Relaxed structures from a DFT study of these cases:
- a Si dangling bond (backed by three C) with added SH near the interface of SiO2 on the polar faces of 4H-SiC
- a Si dangling bond (backed by three C) near the interface of SiO2 on the polar faces of 4H-SiC

They can include metastable forms and reference structures, such as a clean host or a free molecule. Learned potentials proposed many of the starting structures, and made any amorphous part.

A periodic cell (C91H8O63SSi120, charge +1, net moment 1 μB), relaxed in r2SCAN:
283
Lattice="11.0972 0 0 -0.4268 11.089 0 -0.8096 0.6209 25.9901" pbc="T T T"
C 4.066 4.631 0.505
C 4.935 1.629 0.638
C 3.174 7.621 0.625
C 7.962 1.038 0.73
C 0.974 5.297 0.721
C 6.161 6.86 0.698
C 8.281 9.023 0.701
C 2.319 10.556 0.749
C 10.852 0.108 0.756
C 1.888 2.378 0.751
C 10.014 3.048 0.777
C 7.034 3.886 0.774
C 9.185 6.063 0.808
C 0.185 8.285 0.797
C 5.304 9.811 0.777
Si 3.628 2.893 1.225
Si 2.755 5.849 1.163
Si 6.597 2.171 1.341
Si 5.741 5.127 1.291
Si 7.856 7.317 1.348
Si 4.879 8.081 1.328
Si 1.897 8.815 1.334
Si 7.034 10.317 1.261
Si 1.461 0.657 1.37
Si 0.606 3.575 1.374
Si 8.738 4.313 1.383
Si -0.224 6.581 1.427
Si 9.986 9.496 1.371
Si 4.034 11.039 1.353
Si 9.634 1.361 1.486
C 2.748 5.839 3.122
C 6.591 2.147 3.231
C 3.618 2.894 3.157
C 5.726 5.108 3.193
C 7.874 7.315 3.232
C 4.876 8.068 3.214
C 1.903 8.802 3.227
C 7.031 10.308 3.186
C 4.032 11.032 3.235
C 1.466 0.664 3.254
C 9.599 1.384 3.324
C 0.617 3.605 3.256
C 8.733 4.352 3.258
C -0.224 6.568 3.284
C 9.998 9.517 3.255
Si 3.182 1.175 3.848
Si 5.306 3.382 3.835
Si 2.338 4.121 3.813
Si 7.435 5.59 3.848
Si 4.445 6.337 3.816
Si 1.494 7.068 3.843
Si 6.588 8.567 3.829
Si 6.168 0.425 3.852
Si 0.207 1.891 3.912
Si 8.295 2.628 3.881
Si 10.442 4.84 3.883
Si 9.579 7.8 3.881
Si 3.603 9.303 3.856
Si 0.617 10.023 3.872
Si 8.723 10.747 3.889
C 6.163 0.413 5.75
C 5.306 3.377 5.74
C 2.337 4.122 5.731
C 7.435 5.591 5.744
C 4.447 6.34 5.726
C 1.487 7.07 5.745
C 6.583 8.562 5.733
C 3.178 1.17 5.757
C 0.195 1.893 5.791
C 8.29 2.627 5.767
C 10.437 4.846 5.767
C 9.579 7.804 5.768
C 3.6 9.301 5.756
C 0.616 10.027 5.772
C 8.718 10.752 5.775
Si 1.476 0.665 6.397
Si 9.572 1.392 6.379
Si 6.578 2.134 6.37
Si 3.606 2.89 6.38
Si 0.633 3.625 6.375
Si 8.721 4.357 6.366
Si 5.721 5.107 6.354
Si 2.755 5.841 6.375
Si -0.223 6.575 6.365
Si 7.857 7.324 6.355
Si 4.876 8.064 6.363
Si 1.901 8.795 6.382
Si 10.004 9.529 6.391
Si 7.007 10.275 6.387
Si 4.029 11.023 6.383
C 5.714 5.109 8.245
C -0.223 6.58 8.25
C 7.851 7.331 8.237
C 1.47 0.669 8.295
C 9.568 1.39 8.257
C 6.571 2.124 8.259
C 3.604 2.885 8.289
C 0.635 3.627 8.261
C 8.72 4.355 8.251
C 2.748 5.841 8.282
C 4.873 8.063 8.265
C 1.896 8.796 8.282
C 10.001 9.535 8.282
C 7.003 10.278 8.284
C 4.023 11.019 8.289
Si 10.029 3.105 8.849
Si 6.98 3.856 8.833
Si 9.149 6.112 8.82
Si 7.865 0.916 8.909
Si 4.872 1.65 8.935
Si 1.9 2.4 8.922
Si 4.02 4.609 8.917
Si 1.042 5.344 8.906
Si 6.149 6.829 8.879
Si 3.176 7.564 8.913
Si 0.187 8.301 8.896
Si 8.285 9.046 8.895
Si 5.298 9.783 8.916
Si 2.321 10.521 8.916
Si -0.674 11.266 8.904
C 10.039 3.095 10.718
C 6.968 3.846 10.69
C 9.142 6.117 10.677
C 7.867 0.921 10.826
C 1.895 2.409 10.837
C 4.017 4.612 10.841
C 1.036 5.342 10.83
C 6.143 6.827 10.779
C 3.174 7.567 10.833
C 0.178 8.296 10.797
C 8.28 9.045 10.796
C 5.295 9.781 10.829
C 2.313 10.521 10.817
C -0.68 11.275 10.803
C 4.866 1.648 10.873
Si 8.715 4.35 11.101
Si 1.458 0.677 11.412
Si 6.594 2.159 11.447
Si 5.755 5.091 11.388
Si -0.278 6.56 11.378
Si 7.854 7.3 11.371
Si 1.879 8.797 11.422
Si 9.995 9.547 11.391
Si 7.006 10.28 11.437
Si 9.574 1.425 11.453
Si 3.588 2.898 11.504
Si 0.591 3.619 11.462
Si 2.742 5.848 11.464
Si 4.885 8.057 11.461
Si 4.011 10.995 11.483
C 8.717 4.334 12.829
C 1.464 0.683 13.275
C 5.795 5.076 13.27
C -0.323 6.535 13.303
C 7.855 7.269 13.268
C 1.854 8.792 13.329
C 9.995 9.561 13.272
C 7.003 10.278 13.33
C 9.572 1.453 13.446
C 6.609 2.167 13.381
C 0.554 3.628 13.434
C 2.751 5.867 13.423
C 4.896 8.048 13.412
C 4.007 10.974 13.415
C 3.574 2.919 13.476
Si 7.613 5.436 13.799
Si 9.531 7.824 13.802
Si 8.336 2.873 13.89
Si 10.169 4.778 13.853
Si 4.553 6.295 13.95
Si 1.373 7.079 13.865
Si 0.593 10.065 13.887
Si 8.705 10.782 13.936
Si 6.159 0.425 13.977
Si 3.156 1.144 13.973
Si 0.213 1.873 14.014
Si 5.347 3.402 13.961
Si 6.629 8.533 13.96
Si 3.553 9.213 14.046
Si 2.24 4.177 14.071
C 8.698 4.413 15.157
O 9.394 7.909 15.445
O 0.658 10.225 15.538
O 6.068 0.425 15.597
O 2.964 1.023 15.606
O 5.571 3.598 15.588
O 4.828 6.133 15.574
O 6.921 8.583 15.605
O 8.71 10.518 15.572
O 0.439 1.663 15.678
O 2.027 4.461 15.704
O 3.331 8.905 15.669
S 0.642 7.422 15.998
Si 8.408 9.027 16.147
Si 1.543 0.548 16.244
H 8.674 4.45 16.244
H 0.127 6.189 16.184
Si 5.266 4.879 16.524
H 10.422 1.729 17.115
Si 2.51 5.049 17.142
O 2.638 6.688 17.14
Si 6.271 0.748 17.156
Si 3.206 8.245 17.158
O 7.49 1.797 17.301
O 3.976 4.471 17.419
O 6.343 5.272 17.653
O 8.785 8.934 17.688
O 4.933 1.427 17.781
O 4.674 8.19 17.776
O 1.274 11.466 17.835
O 6.185 10.411 17.874
O 10.041 1.494 17.973
O 2.197 9.073 18.114
Si 8.637 2.144 18.392
O 1.579 4.569 18.363
O 8.781 3.767 18.505
O 9.023 6.466 18.674
Si 5.676 9.086 18.665
Si 8.458 7.968 18.946
Si 1.546 10.307 18.966
O 6.852 8.064 19.086
Si 4.622 2.205 19.178
O 3.059 2.597 19.313
Si 5.952 5.027 19.256
O 5.57 3.47 19.418
Si 8.769 5.065 19.478
Si 1.942 3.684 19.703
H 4.889 5.918 19.711
O 0.129 9.987 19.653
O 8.165 1.455 19.779
O 4.904 9.566 19.977
O 7.297 5.24 20.129
O 0.581 2.974 20.214
O 2.562 10.674 20.186
O 5.029 1.164 20.332
O 9.134 8.56 20.266
O 9.868 4.856 20.631
Si 4.112 10.764 20.699
Si -0.952 9.688 20.823
O 2.475 4.651 20.911
Si 8.692 1.157 21.277
Si -0.473 3.585 21.305
O 9.282 10.978 21.275
O 9.554 2.464 21.717
O 1.062 6.694 21.758
O -0.194 9.035 22.092
O 7.385 0.917 22.219
Si 1.672 5.253 22.198
O 4.567 10.641 22.243
O 0.441 4.207 22.509
Si 0.208 7.633 22.768
Si 5.653 11.525 23.085
O 9.97 6.796 23.197
O 2.543 5.529 23.528
O 5.23 1.578 23.814
O 8.836 4.459 24.09
O 1.149 7.903 24.06
O 4.11 3.7 24.218
O 9.76 2.028 24.31
O 5.095 5.987 24.314
O 3.942 8.178 24.267
O 6.68 8.253 24.273
O 2.387 10.108 24.326
O 8.722 10.366 24.328
O 6.18 10.669 24.334
O 0.005 11.245 24.323
O 2.633 1.576 24.355
Si 9.59 5.878 24.468
Si 3.693 5.177 24.616
Si 4.083 2.203 24.742
Si 5.329 7.513 24.82
Si 2.449 8.556 24.768
Si 7.329 9.667 24.84
Si 1.504 11.316 24.895
Si 9.637 11.624 24.882
Si 8.797 3.122 25.039
O 7.442 2.145 25.322
O -0.094 5.662 25.281
O 8.547 6.763 25.348
H 0.996 3.01 25.646
H 6.256 4.496 25.669
H -0.646 8.86 25.692
H 4.46 10.44 25.675

A periodic cell (C91H8O63SSi120), relaxed in r2SCAN:
283
Lattice="11.0972 0 0 -0.4268 11.089 0 -0.8096 0.6209 25.9901" pbc="T T T"
C 4.065 4.627 0.499
C 4.936 1.626 0.639
C 3.177 7.613 0.625
C 7.967 1.031 0.727
C 1.89 2.37 0.748
C 0.976 5.29 0.719
C 6.164 6.852 0.694
C 8.283 9.016 0.694
C 2.323 10.548 0.747
C 10.856 0.1 0.752
C 10.02 3.04 0.776
C 7.036 3.877 0.768
C 9.187 6.055 0.804
C 0.188 8.276 0.794
C 5.309 9.804 0.772
Si 3.629 2.888 1.224
Si 2.757 5.842 1.164
Si 6.6 2.163 1.339
Si 5.742 5.119 1.285
Si 7.859 7.309 1.343
Si 4.882 8.073 1.325
Si 1.9 8.806 1.333
Si 7.038 10.309 1.258
Si 4.038 11.031 1.35
Si 1.464 0.648 1.368
Si 0.61 3.567 1.373
Si 8.742 4.305 1.379
Si -0.222 6.573 1.425
Si 9.988 9.487 1.367
Si 9.638 1.353 1.484
C 2.75 5.828 3.119
C 6.595 2.135 3.226
C 3.619 2.884 3.154
C 5.728 5.097 3.187
C 7.876 7.304 3.226
C 4.878 8.057 3.209
C 1.905 8.79 3.224
C 7.034 10.296 3.182
C 4.035 11.021 3.231
C 1.469 0.653 3.25
C 9.603 1.372 3.32
C 0.62 3.593 3.254
C 8.736 4.341 3.253
C -0.222 6.556 3.28
C 10.001 9.506 3.25
Si 3.184 1.163 3.847
Si 5.309 3.371 3.832
Si 2.34 4.11 3.814
Si 7.438 5.578 3.845
Si 4.447 6.325 3.815
Si 1.496 7.057 3.843
Si 6.591 8.556 3.828
Si 6.17 0.412 3.851
Si 0.211 1.879 3.912
Si 8.299 2.616 3.879
Si 10.445 4.828 3.882
Si 9.582 7.789 3.88
Si 3.606 9.291 3.856
Si 0.619 10.011 3.872
Si 8.726 10.735 3.888
C 6.164 0.398 5.746
C 5.308 3.362 5.735
C 2.339 4.107 5.728
C 7.437 5.577 5.738
C 4.449 6.325 5.721
C 1.489 7.056 5.742
C 6.584 8.547 5.729
C 3.18 1.154 5.753
C 0.199 1.878 5.788
C 8.293 2.613 5.761
C 10.439 4.831 5.763
C 9.58 7.789 5.763
C 3.602 9.286 5.752
C 0.618 10.011 5.768
C 8.72 10.736 5.771
Si 1.479 0.649 6.4
Si 9.575 1.377 6.379
Si 6.581 2.118 6.368
Si 3.608 2.874 6.381
Si 0.636 3.61 6.376
Si 8.723 4.342 6.364
Si 5.723 5.092 6.353
Si 2.757 5.826 6.377
Si -0.221 6.56 6.367
Si 7.859 7.309 6.355
Si 4.878 8.048 6.365
Si 1.903 8.78 6.385
Si 10.005 9.513 6.393
Si 7.01 10.259 6.388
Si 4.03 11.006 6.385
C 8.722 4.338 8.242
C 5.716 5.091 8.237
C -0.222 6.563 8.246
C 7.851 7.314 8.231
C 1.474 0.647 8.293
C 9.57 1.373 8.252
C 6.573 2.106 8.25
C 3.606 2.866 8.282
C 0.638 3.609 8.256
C 2.749 5.823 8.278
C 4.874 8.044 8.262
C 1.898 8.776 8.279
C 10.003 9.516 8.278
C 7.005 10.261 8.28
C 4.023 10.998 8.286
Si 10.032 3.088 8.847
Si 6.982 3.837 8.829
Si 9.15 6.095 8.82
Si 7.867 0.898 8.909
Si 4.875 1.629 8.933
Si 1.901 2.379 8.924
Si 4.021 4.59 8.917
Si 1.044 5.327 8.911
Si 6.151 6.811 8.881
Si 3.176 7.545 8.921
Si 0.189 8.283 8.901
Si 8.286 9.027 8.898
Si 5.299 9.763 8.919
Si 2.322 10.496 8.926
Si -0.672 11.248 8.905
C 10.043 3.078 10.71
C 6.97 3.824 10.679
C 9.14 6.1 10.669
C 7.87 0.901 10.819
C 1.897 2.383 10.831
C 4.018 4.588 10.828
C 1.036 5.324 10.826
C 6.145 6.806 10.775
C 3.173 7.543 10.836
C 0.177 8.276 10.795
C 8.281 9.026 10.794
C 5.297 9.759 10.824
C 2.313 10.486 10.829
C -0.679 11.256 10.796
C 4.872 1.621 10.857
Si 8.716 4.333 11.095
Si 1.459 0.649 11.42
Si 6.595 2.138 11.445
Si 5.755 5.067 11.382
Si -0.281 6.544 11.387
Si 7.854 7.279 11.38
Si 9.998 9.529 11.395
Si 7.006 10.261 11.439
Si 9.578 1.409 11.45
Si 3.595 2.869 11.492
Si 0.596 3.599 11.464
Si 2.744 5.822 11.475
Si 4.886 8.036 11.467
Si 1.872 8.757 11.457
Si 4.015 10.971 11.486
C 8.717 4.315 12.819
C 1.463 0.646 13.277
C 5.798 5.049 13.254
C -0.333 6.518 13.285
C 7.856 7.252 13.273
C 9.994 9.551 13.264
C 7.003 10.264 13.327
C 9.576 1.441 13.429
C 6.611 2.149 13.376
C 3.587 2.873 13.432
C 0.565 3.606 13.428
C 2.759 5.828 13.405
C 4.897 8.028 13.407
C 1.838 8.729 13.373
C 4.012 10.948 13.41
Si 10.174 4.762 13.837
Si 7.611 5.416 13.792
Si 9.537 7.817 13.818
Si 8.338 2.857 13.88
Si 4.554 6.269 13.936
Si 0.591 10.022 13.918
Si 8.707 10.774 13.925
Si 6.16 0.41 13.985
Si 3.157 1.115 13.962
Si 0.218 1.853 14.008
Si 5.34 3.38 13.956
Si 1.353 6.984 13.959
Si 6.63 8.517 13.97
Si 3.546 9.188 14.047
Si 2.282 4.127 14.056
C 8.696 4.391 15.143
O 9.415 7.972 15.437
O 4.87 6.122 15.542
O 6.082 0.451 15.61
O 2.964 1 15.593
O 5.521 3.578 15.583
O 6.926 8.606 15.608
O 0.644 10.208 15.561
O 8.7 10.553 15.562
O 0.433 1.649 15.669
O 2.243 4.287 15.679
O 3.34 8.954 15.662
H -0.464 6.127 15.784
S 0.703 6.71 16.105
Si 8.425 9.052 16.134
Si 1.54 0.537 16.238
H 8.675 4.428 16.23
Si 5.209 4.864 16.528
H 10.424 1.736 17.103
Si 2.457 5.176 17.065
Si 6.3 0.833 17.157
O 2.928 6.753 17.216
Si 3.262 8.32 17.166
O 7.492 1.918 17.28
O 3.931 4.518 17.442
O 6.335 5.258 17.621
O 4.744 8.445 17.738
O 8.796 8.986 17.682
O 4.949 1.479 17.794
O 1.271 11.493 17.834
O 6.309 10.556 17.932
O 10.033 1.523 17.962
O 2.196 9.103 18.108
O 1.559 4.656 18.323
Si 8.647 2.206 18.38
O 8.819 3.821 18.514
O 9.019 6.514 18.67
Si 5.753 9.228 18.684
Si 8.478 8.021 18.937
Si 1.56 10.332 18.957
O 6.877 8.15 19.107
Si 4.59 2.275 19.171
Si 5.925 5.084 19.221
O 3.02 2.636 19.287
O 5.524 3.54 19.45
Si 8.756 5.122 19.477
Si 1.926 3.764 19.637
H 4.892 6.016 19.66
O 0.152 10.035 19.68
O 8.169 1.518 19.77
O 4.99 9.685 20.012
O 7.274 5.288 20.1
O 0.559 3.064 20.168
O 2.582 10.696 20.178
O 9.166 8.59 20.265
O 4.989 1.255 20.355
O 9.826 4.918 20.663
Si 4.119 10.84 20.701
Si -0.94 9.726 20.827
O 2.471 4.702 20.876
Si 8.7 1.203 21.261
Si -0.48 3.642 21.282
O 9.279 11.014 21.271
O 9.571 2.5 21.712
O 1.062 6.736 21.752
O -0.206 9.07 22.116
O 7.394 0.958 22.216
Si 1.678 5.288 22.167
O 4.546 10.713 22.258
O 0.446 4.247 22.491
Si 0.2 7.658 22.766
Si 5.667 11.561 23.083
O 9.97 6.809 23.2
O 2.551 5.558 23.505
O 5.269 1.612 23.849
O 8.845 4.456 24.091
O 1.138 7.908 24.068
O 4.072 3.7 24.21
O 9.775 2.024 24.307
O 5.099 5.977 24.314
O 3.941 8.164 24.267
O 6.679 8.25 24.27
O 2.397 10.098 24.328
O 8.729 10.36 24.326
O 6.191 10.672 24.314
O 0.013 11.238 24.323
O 2.648 1.559 24.351
Si 9.598 5.877 24.461
Si 3.683 5.183 24.602
Si 4.086 2.206 24.744
Si 5.331 7.504 24.816
Si 2.448 8.546 24.767
Si 7.33 9.666 24.831
Si 1.513 11.305 24.893
Si 9.644 11.618 24.877
Si 8.811 3.116 25.036
O 7.461 2.132 25.321
O -0.09 5.656 25.279
O 8.55 6.757 25.345
H 0.999 3.002 25.643
H 6.258 4.486 25.664
H -0.642 8.85 25.689
H 4.465 10.433 25.669

A periodic cell (C91H8O63SSi120, charge +1, net moment 1 μB), relaxed in r2SCAN:
283
Lattice="11.0972 0 0 -0.4268 11.089 0 -0.8096 0.6209 25.9901" pbc="T T T"
C 4.07 4.625 0.505
C 4.939 1.624 0.638
C 3.178 7.615 0.624
C 7.966 1.032 0.729
C 1.892 2.372 0.75
C 0.977 5.291 0.719
C 6.165 6.854 0.696
C 8.285 9.016 0.699
C 2.323 10.55 0.748
C 10.857 0.102 0.754
C 10.019 3.041 0.776
C 7.038 3.88 0.772
C 9.189 6.056 0.807
C 0.189 8.279 0.795
C 5.309 9.805 0.775
Si 3.632 2.887 1.224
Si 2.759 5.843 1.162
Si 6.601 2.165 1.34
Si 5.745 5.121 1.29
Si 7.86 7.311 1.346
Si 4.883 8.075 1.326
Si 1.901 8.808 1.333
Si 7.038 10.311 1.259
Si 1.465 0.651 1.368
Si 0.611 3.568 1.373
Si 8.742 4.307 1.381
Si -0.22 6.575 1.426
Si 9.99 9.489 1.369
Si 4.038 11.032 1.351
Si 9.638 1.354 1.484
C 2.752 5.832 3.12
C 6.596 2.14 3.229
C 3.621 2.887 3.156
C 5.73 5.101 3.191
C 7.878 7.308 3.23
C 4.88 8.062 3.212
C 1.907 8.795 3.225
C 7.035 10.301 3.184
C 4.036 11.026 3.233
C 1.47 0.658 3.252
C 9.604 1.377 3.322
C 0.621 3.598 3.255
C 8.738 4.345 3.256
C -0.22 6.561 3.282
C 10.003 9.511 3.253
Si 3.186 1.168 3.847
Si 5.31 3.376 3.833
Si 2.342 4.115 3.811
Si 7.439 5.583 3.846
Si 4.449 6.33 3.815
Si 1.498 7.062 3.842
Si 6.593 8.561 3.827
Si 6.171 0.418 3.85
Si 0.212 1.885 3.91
Si 8.299 2.621 3.88
Si 10.447 4.833 3.882
Si 9.583 7.794 3.879
Si 3.607 9.297 3.855
Si 0.621 10.016 3.87
Si 8.727 10.74 3.888
C 6.166 0.406 5.748
C 5.31 3.37 5.739
C 2.341 4.115 5.73
C 7.439 5.584 5.742
C 4.451 6.333 5.724
C 1.491 7.063 5.744
C 6.587 8.555 5.731
C 3.182 1.163 5.755
C 0.199 1.886 5.79
C 8.295 2.62 5.764
C 10.441 4.839 5.766
C 9.582 7.797 5.766
C 3.604 9.294 5.755
C 0.62 10.02 5.77
C 8.722 10.745 5.773
Si 1.48 0.658 6.396
Si 9.576 1.385 6.377
Si 6.582 2.127 6.368
Si 3.61 2.883 6.379
Si 0.637 3.618 6.373
Si 8.725 4.349 6.364
Si 5.725 5.1 6.352
Si 2.76 5.834 6.373
Si -0.219 6.568 6.363
Si 7.861 7.317 6.353
Si 4.88 8.057 6.361
Si 1.905 8.788 6.381
Si 10.008 9.522 6.389
Si 7.011 10.268 6.385
Si 4.033 11.016 6.382
C 8.725 4.347 8.248
C 5.718 5.101 8.242
C -0.219 6.573 8.247
C 7.854 7.324 8.234
C 1.475 0.661 8.294
C 9.572 1.384 8.255
C 6.575 2.117 8.257
C 3.607 2.877 8.287
C 0.639 3.619 8.259
C 2.752 5.833 8.281
C 4.877 8.055 8.264
C 1.901 8.788 8.28
C 10.005 9.528 8.28
C 7.007 10.271 8.282
C 4.027 11.011 8.287
Si 10.034 3.098 8.846
Si 6.984 3.848 8.831
Si 9.153 6.104 8.817
Si 7.869 0.909 8.907
Si 4.876 1.642 8.933
Si 1.904 2.392 8.922
Si 4.024 4.601 8.915
Si 1.047 5.336 8.904
Si 6.154 6.822 8.877
Si 3.18 7.557 8.912
Si 0.191 8.294 8.893
Si 8.289 9.038 8.893
Si 5.302 9.775 8.915
Si 2.325 10.512 8.915
Si -0.67 11.259 8.901
C 10.044 3.089 10.715
C 6.972 3.838 10.687
C 9.144 6.11 10.672
C 7.871 0.914 10.823
C 1.899 2.4 10.838
C 4.022 4.603 10.837
C 1.04 5.334 10.827
C 6.148 6.819 10.778
C 3.178 7.558 10.834
C 0.182 8.289 10.795
C 8.284 9.038 10.794
C 5.299 9.773 10.826
C 2.316 10.51 10.82
C -0.676 11.269 10.8
C 4.87 1.64 10.87
Si 8.719 4.343 11.098
Si 1.461 0.667 11.413
Si 9.578 1.42 11.45
Si 6.598 2.152 11.445
Si 5.76 5.083 11.386
Si -0.276 6.553 11.37
Si 7.858 7.293 11.371
Si 1.882 8.786 11.424
Si 9.999 9.542 11.386
Si 7.01 10.273 11.435
Si 3.593 2.889 11.501
Si 0.595 3.612 11.462
Si 2.749 5.837 11.46
Si 4.891 8.05 11.459
Si 4.016 10.987 11.48
C 8.722 4.329 12.825
C 1.467 0.669 13.279
C 5.8 5.068 13.268
C -0.322 6.53 13.289
C 7.862 7.264 13.27
C 1.856 8.778 13.341
C 9.998 9.561 13.264
C 7.007 10.273 13.328
C 9.576 1.45 13.44
C 6.613 2.162 13.379
C 0.559 3.621 13.437
C 2.759 5.854 13.414
C 4.902 8.041 13.411
C 4.012 10.966 13.411
C 3.579 2.907 13.473
Si 7.618 5.429 13.797
Si 9.538 7.825 13.799
Si 8.34 2.87 13.887
Si 10.17 4.773 13.855
Si 4.56 6.288 13.946
Si 1.38 7.057 13.859
Si 0.593 10.051 13.89
Si 8.708 10.781 13.931
Si 6.163 0.421 13.975
Si 3.16 1.133 13.97
Si 0.215 1.865 14.012
Si 5.35 3.396 13.96
Si 6.637 8.527 13.961
Si 3.561 9.207 14.042
Si 2.251 4.165 14.068
C 8.701 4.406 15.153
O 9.432 7.951 15.437
O 6.07 0.428 15.595
O 2.966 1.003 15.604
O 5.563 3.594 15.589
O 4.842 6.134 15.57
O 6.935 8.58 15.606
O 0.656 10.198 15.553
O 8.708 10.532 15.569
O 0.439 1.646 15.675
O 2.062 4.441 15.703
O 3.345 8.919 15.666
S 0.575 6.99 15.983
Si 8.422 9.036 16.142
Si 1.543 0.538 16.243
H 8.684 4.447 16.24
H 0.664 8.304 16.304
Si 5.272 4.88 16.523
H 10.427 1.727 17.119
Si 2.515 5.059 17.14
O 2.659 6.704 17.123
Si 3.214 8.257 17.148
Si 6.28 0.755 17.152
O 7.495 1.807 17.297
O 3.984 4.492 17.429
O 6.357 5.268 17.647
O 8.805 8.939 17.683
O 4.94 1.426 17.783
O 4.666 8.223 17.795
O 1.274 11.466 17.835
O 6.204 10.419 17.869
O 10.044 1.488 17.974
O 2.148 9.059 18.072
Si 8.643 2.145 18.392
O 1.591 4.584 18.366
O 8.793 3.766 18.506
O 9.035 6.469 18.673
Si 5.697 9.1 18.668
Si 8.472 7.969 18.938
Si 1.545 10.302 18.959
O 6.864 8.062 19.065
Si 4.625 2.21 19.176
Si 5.963 5.029 19.25
O 3.062 2.6 19.306
O 5.575 3.473 19.416
Si 8.781 5.068 19.474
Si 1.949 3.692 19.7
H 4.903 5.924 19.704
O 0.135 9.991 19.66
O 8.167 1.455 19.776
O 4.955 9.583 19.995
O 7.308 5.24 20.124
O 0.589 2.98 20.209
O 2.587 10.644 20.161
O 5.024 1.172 20.338
O 9.136 8.564 20.262
O 9.876 4.86 20.631
Si 4.128 10.766 20.699
Si -0.951 9.689 20.826
O 2.485 4.652 20.913
Si 8.695 1.159 21.275
Si -0.466 3.587 21.301
O 9.284 10.979 21.277
O 9.559 2.466 21.711
O 1.066 6.693 21.757
O -0.194 9.032 22.094
O 7.387 0.919 22.218
Si 1.677 5.252 22.198
O 4.563 10.649 22.249
O 0.447 4.205 22.508
Si 0.209 7.63 22.768
Si 5.657 11.526 23.087
O 9.973 6.791 23.196
O 2.546 5.531 23.529
O 5.24 1.58 23.82
O 8.841 4.453 24.089
O 1.15 7.899 24.06
O 4.105 3.696 24.215
O 9.765 2.021 24.306
O 5.099 5.98 24.314
O 3.946 8.17 24.266
O 6.683 8.247 24.271
O 2.392 10.101 24.324
O 8.726 10.36 24.326
O 6.185 10.664 24.331
O 0.009 11.238 24.321
O 2.639 1.568 24.353
Si 9.594 5.871 24.466
Si 3.696 5.173 24.616
Si 4.086 2.199 24.742
Si 5.333 7.506 24.818
Si 2.452 8.549 24.767
Si 7.333 9.661 24.838
Si 1.509 11.309 24.894
Si 9.642 11.618 24.88
Si 8.803 3.115 25.038
O 7.449 2.137 25.32
O -0.09 5.656 25.28
O 8.55 6.757 25.347
H 1.001 3.004 25.644
H 6.26 4.49 25.668
H -0.642 8.854 25.69
H 4.464 10.434 25.673
